Relaxed crystal structures

Bi3O4 (Fm-3m), relaxed in r2SCAN+rVV10:
{"group": "Fm-3m", "cell": {"a": 10.451}, "sites": [["Bi", "24e", 0.2399, 0, 0], ["O", "32f", 0.1262, 0.1262, 0.1262]]}

Bi3O4 (P-1), relaxed in r2SCAN+rVV10:
{"group": "P-1", "cell": {"a": 5.791, "b": 12.306, "c": 7.416, "alpha": 96.74, "beta": 112.2, "gamma": 91.71}, "sites": [["Bi", "2i", 0.5407, 0.1251, 0.3971], ["Bi", "2i", 0.0468, 0.0291, 0.7823], ["Bi", "2i", 0.5551, 0.2095, 0.919], ["Bi", "2i", 0.0855, 0.3012, 0.3442], ["Bi", "2i", 0.0249, 0.3578, 0.8241], ["Bi", "2i", 0.5399, 0.4609, 0.2971], ["O", "2i", 0.2722, 0.0182, 0.5152], ["O", "2i", 0.247, 0.0273, 0.1327], ["O", "2i", 0.8173, 0.1365, 0.2532], ["O", "2i", 0.8132, 0.2034, 0.745], ["O", "2i", 0.2816, 0.2905, 0.6953], ["O", "2i", 0.3321, 0.3049, 0.0844], ["O", "2i", 0.8173, 0.3469, 0.0625], ["O", "2i", 0.8119, 0.3583, 0.4601]]}

Bi3O4 (P-1), relaxed in r2SCAN+rVV10:
{"group": "P-1", "cell": {"a": 5.834, "b": 30.385, "c": 7.455, "alpha": 92.34, "beta": 112.72, "gamma": 84.52}, "sites": [["Bi", "2i", 0.4984, 0.0498, 0.3655], ["Bi", "2i", 0.0354, 0.0119, 0.7768], ["Bi", "2i", 0.4811, 0.0842, 0.8662], ["Bi", "2i", 0.9818, 0.122, 0.2788], ["Bi", "2i", 0.8869, 0.1457, 0.7261], ["Bi", "2i", 0.388, 0.1839, 0.139], ["Bi", "2i", 0.3703, 0.2182, 0.6385], ["Bi", "2i", 0.8364, 0.2561, 0.2275], ["Bi", "2i", 0.9027, 0.2792, 0.7789], ["Bi", "2i", 0.3679, 0.3183, 0.3678], ["Bi", "2i", 0.3416, 0.3503, 0.8748], ["Bi", "2i", 0.8574, 0.39, 0.299], ["Bi", "2i", 0.74, 0.4126, 0.7352], ["Bi", "2i", 0.2976, 0.4505, 0.1393], ["Bi", "2i", 0.8639, 0.4933, 0.2877], ["O", "2i", 0.2648, 0.0081, 0.5108], ["O", "2i", 0.2299, 0.0129, 0.1262], ["O", "2i", 0.752, 0.0537, 0.2098], ["O", "2i", 0.7381, 0.0802, 0.7097], ["O", "2i", 0.1768, 0.121, 0.6283], ["O", "2i", 0.2075, 0.126, 1.0126], ["O", "2i", 0.6627, 0.142, 0.9919], ["O", "2i", 0.6922, 0.1469, 0.3764], ["O", "2i", 0.1317, 0.1875, 0.2952], ["O", "2i", 0.1146, 0.2145, 0.7945], ["O", "2i", 0.635, 0.2556, 0.8773], ["O", "2i", 0.6024, 0.2596, 0.4935], ["O", "2i", 0.1321, 0.2758, 0.5158], ["O", "2i", 0.1022, 0.2799, 0.1291], ["O", "2i", 0.6298, 0.3221, 0.2175], ["O", "2i", 0.5929, 0.3499, 0.7113], ["O", "2i", 0.0217, 0.3841, 0.6335], ["O", "2i", 0.0762, 0.394, 1.0122], ["O", "2i", 0.5389, 0.4063, 0.9963], ["O", "2i", 0.534, 0.4068, 0.3782]]}

Bi3O4 (I4/mmm), relaxed in r2SCAN+rVV10:
{"group": "I4/mmm", "cell": {"a": 4.025, "c": 15.013}, "sites": [["Bi", "2a", 0, 0, 0], ["Bi", "4e", 0, 0, 0.3368], ["O", "8g", 0, 0.5, 0.0979]]}

Bi3O4 (P1), relaxed in r2SCAN+rVV10:
{"group": "P1", "cell": {"a": 5.82, "b": 28.536, "c": 7.42, "alpha": 97.07, "beta": 112.54, "gamma": 87.78}, "sites": [["Bi", "1a", 0.476, 0.9458, 0.612], ["Bi", "1a", 0.9281, 0.9853, 0.2185], ["Bi", "1a", 0.0423, 0.0063, 0.7867], ["Bi", "1a", 0.5033, 0.0506, 0.391], ["Bi", "1a", 0.5111, 0.0874, 0.9038], ["Bi", "1a", 0.0316, 0.1285, 0.3367], ["Bi", "1a", 0.9482, 0.1528, 0.7962], ["Bi", "1a", 0.4711, 0.1939, 0.2274], ["Bi", "1a", 0.4736, 0.2307, 0.7462], ["Bi", "1a", 0.9553, 0.2717, 0.3537], ["Bi", "1a", 0.0421, 0.2969, 0.9191], ["Bi", "1a", 0.5223, 0.3374, 0.5279], ["Bi", "1a", 0.5252, 0.3744, 0.0473], ["Bi", "1a", 0.0469, 0.4151, 0.4793], ["Bi", "1a", 0.9624, 0.4404, 0.9384], ["Bi", "1a", 0.4867, 0.4811, 0.3696], ["Bi", "1a", 0.4859, 0.518, 0.8844], ["Bi", "1a", 0.9695, 0.559, 0.492], ["Bi", "1a", 0.0543, 0.5836, 0.056], ["Bi", "1a", 0.5364, 0.6244, 0.6637], ["Bi", "1a", 0.5322, 0.6608, 0.1853], ["Bi", "1a", 0.0696, 0.7039, 0.6246], ["Bi", "1a", 0.9666, 0.7275, 0.0793], ["Bi", "1a", 0.5128, 0.7656, 0.5093], ["Bi", "1a", 1.0662, 0.8514, 0.5834], ["Bi", "1a", 0.1386, 0.8682, 0.2029], ["Bi", "1a", 0.6352, 0.8328, 0.1702], ["O", "1a", 0.1822, 0.9368, 0.7265], ["O", "1a", 0.7479, 0.9836, 0.8719], ["O", "1a", 0.7234, 0.9909, 0.4883], ["O", "1a", 0.2628, 0.007, 0.5163], ["O", "1a", 0.2152, 0.0106, 0.1367], ["O", "1a", 0.7597, 0.0537, 0.2292], ["O", "1a", 0.7704, 0.0833, 0.7504], ["O", "1a", 0.228, 0.1275, 0.6855], ["O", "1a", 0.2572, 0.1324, 0.0745], ["O", "1a", 0.7197, 0.1498, 0.0599], ["O", "1a", 0.7527, 0.1543, 0.4471], ["O", "1a", 0.2124, 0.1984, 0.3865], ["O", "1a", 0.2189, 0.2273, 0.9008], ["O", "1a", 0.7615, 0.2706, 0.0039], ["O", "1a", 0.7304, 0.2758, 0.6209], ["O", "1a", 0.2689, 0.2929, 0.6517], ["O", "1a", 0.2363, 0.2982, 0.2693], ["O", "1a", 0.7802, 0.3422, 0.3735], ["O", "1a", 0.7803, 0.3707, 0.8889], ["O", "1a", 0.2406, 0.4143, 0.8278], ["O", "1a", 0.273, 0.4194, 0.2156], ["O", "1a", 0.7364, 0.4365, 0.2016], ["O", "1a", 0.7687, 0.4419, 0.5892], ["O", "1a", 0.2311, 0.4856, 0.529], ["O", "1a", 0.2281, 0.5147, 0.0389], ["O", "1a", 0.7725, 0.5587, 0.1422], ["O", "1a", 0.7411, 0.5625, 0.7591], ["O", "1a", 0.2803, 0.5798, 0.7902], ["O", "1a", 0.2516, 0.5846, 0.4061], ["O", "1a", 0.8008, 0.6294, 0.5172], ["O", "1a", 0.7851, 0.6606, 0.0223], ["O", "1a", 0.2468, 0.7006, 0.9701], ["O", "1a", 0.2934, 0.7044, 0.3556], ["O", "1a", 0.7552, 0.7205, 0.3463], ["O", "1a", 0.7814, 0.7291, 0.7334], ["O", "1a", 0.2111, 0.775, 0.631]]}

Bi2O3 (Pccn), no spin, relaxed in r2SCAN+rVV10:
{"group": "Pccn", "cell": {"a": 4.943, "b": 12.626, "c": 5.546}, "sites": [["Bi", "8e", 0.033, 0.1265, 0.1829], ["O", "4c", 0.25, 0.25, -0.014], ["O", "8e", 0.1156, 0.0589, 0.8271]]}

Bi3O4 (C2/c), relaxed in r2SCAN+rVV10:
{"group": "C2/c", "cell": {"a": 92.149, "b": 4.892, "c": 5.623, "beta": 91.92}, "sites": [["Bi", "4e", 0, 0.155, 0.25], ["Bi", "8f", 0.0272, 0.2395, 0.7051], ["Bi", "8f", 0.0617, 0.2764, 0.078], ["Bi", "8f", 0.0955, 0.282, 0.5972], ["Bi", "8f", 0.1301, 0.2179, 0.2535], ["Bi", "8f", 0.1641, 0.218, 0.7721], ["Bi", "8f", 0.1987, 0.2821, 0.1536], ["Bi", "8f", 0.2327, 0.282, 0.6719], ["O", "8f", 0.0368, 0.1054, 0.0386], ["O", "8f", 0.0521, 0.3787, 0.7273], ["O", "8f", 0.0785, 0.499, 0.3935], ["O", "8f", 0.1047, 0.3662, 0.2512], ["O", "8f", 0.1208, 0.1335, 0.5993], ["O", "8f", 0.1471, 0.0002, 0.9571], ["O", "8f", 0.1734, 0.1332, 0.1278], ["O", "8f", 0.1894, 0.3668, 0.7978], ["O", "8f", 0.2157, 0.4999, 0.4684], ["O", "8f", 0.242, 0.3669, 0.3263]]}

Bi3O4 (P222), relaxed in r2SCAN+rVV10:
{"group": "P222", "cell": {"a": 10.273, "b": 10.277, "c": 10.57}, "sites": [["Bi", "4u", 0.1809, 0.322, 0.031], ["Bi", "4u", 0.0377, 0.193, 0.3387], ["Bi", "4u", 0.3213, 0.0291, 0.1846], ["Bi", "4u", 0.6708, 0.8186, 0.5262], ["Bi", "4u", 0.5088, 0.6769, 0.8182], ["Bi", "4u", 0.8151, 0.5151, 0.6817], ["Bi", "1h", 0.5, 0.5, 0.5], ["Bi", "2q", 0, 0, 0.1275], ["O", "4u", 0.1423, 0.262, 0.5054], ["O", "4u", 0.4977, 0.1314, 0.2449], ["O", "4u", 0.2382, 0.4977, 0.1267], ["O", "4u", 0.6355, 0.75, 0.9946], ["O", "4u", 0.9926, 0.6306, 0.7445], ["O", "4u", 0.7379, 0.9971, 0.6277], ["O", "4u", 0.2166, 0.2206, 0.216], ["O", "4u", 0.6839, 0.6869, 0.6935], ["O", "4u", 0.3855, 0.3772, 0.3674]]}

Bi3O4 (P-1), relaxed in r2SCAN+rVV10:
{"group": "P-1", "cell": {"a": 5.842, "b": 30.859, "c": 7.445, "alpha": 86.05, "beta": 112.91, "gamma": 89.79}, "sites": [["Bi", "2i", 0.5135, 0.0489, 0.3474], ["Bi", "2i", 0.0395, 0.0117, 0.7728], ["Bi", "2i", 0.5067, 0.0828, 0.8359], ["Bi", "2i", 1.0198, 0.1199, 0.2359], ["Bi", "2i", 0.9301, 0.1433, 0.6741], ["Bi", "2i", 0.4439, 0.1807, 0.0743], ["Bi", "2i", 0.4347, 0.2148, 0.5604], ["Bi", "2i", 0.9097, 0.2519, 0.1342], ["Bi", "2i", 0.9871, 0.2747, 0.6787], ["Bi", "2i", 0.4619, 0.3128, 0.2526], ["Bi", "2i", 0.4509, 0.3455, 0.7504], ["Bi", "2i", 0.9793, 0.385, 0.1614], ["Bi", "2i", 0.8605, 0.4071, 0.5893], ["Bi", "2i", 0.4379, 0.4432, -0.0096], ["Bi", "2i", 1.1149, 0.4815, 0.2099], ["O", "2i", 0.2677, 0.0081, 0.5082], ["O", "2i", 0.2334, 0.0125, 0.1216], ["O", "2i", 0.768, 0.0527, 0.1905], ["O", "2i", 0.7622, 0.079, 0.6809], ["O", "2i", 0.2128, 0.1193, 0.5852], ["O", "2i", 0.2462, 0.1237, 0.9681], ["O", "2i", 0.7054, 0.1397, 0.9412], ["O", "2i", 0.7375, 0.1443, 0.3244], ["O", "2i", 0.1901, 0.1842, 0.2292], ["O", "2i", 0.1783, 0.2112, 0.7185], ["O", "2i", 0.711, 0.2521, 0.7849], ["O", "2i", 0.679, 0.2551, 0.4004], ["O", "2i", 0.2132, 0.2714, 0.417], ["O", "2i", 0.1829, 0.2759, 0.0281], ["O", "2i", 0.7185, 0.3157, 0.0981], ["O", "2i", 0.7013, 0.3449, 0.5923], ["O", "2i", 0.1416, 0.3806, 0.5016], ["O", "2i", 0.1899, 0.3914, 0.8758], ["O", "2i", 0.6623, 0.4008, 0.8524], ["O", "2i", 0.6546, 0.3984, 0.2311]]}

Bi3O4 (C2/c), relaxed in r2SCAN+rVV10:
{"group": "C2/c", "cell": {"a": 6.933, "b": 12.089, "c": 12.146, "beta": 95.71}, "sites": [["Bi", "8f", 0.0769, 0.0908, 0.1161], ["Bi", "8f", 0.1018, 0.4183, 0.1396], ["Bi", "8f", 0.1179, 0.2502, 0.6236], ["O", "8f", 0.0839, 0.2637, 0.4089], ["O", "8f", 0.0848, 0.0861, 0.5595], ["O", "8f", 0.1806, 0.0615, 0.309], ["O", "8f", 0.2025, 0.1995, 0.7924]]}
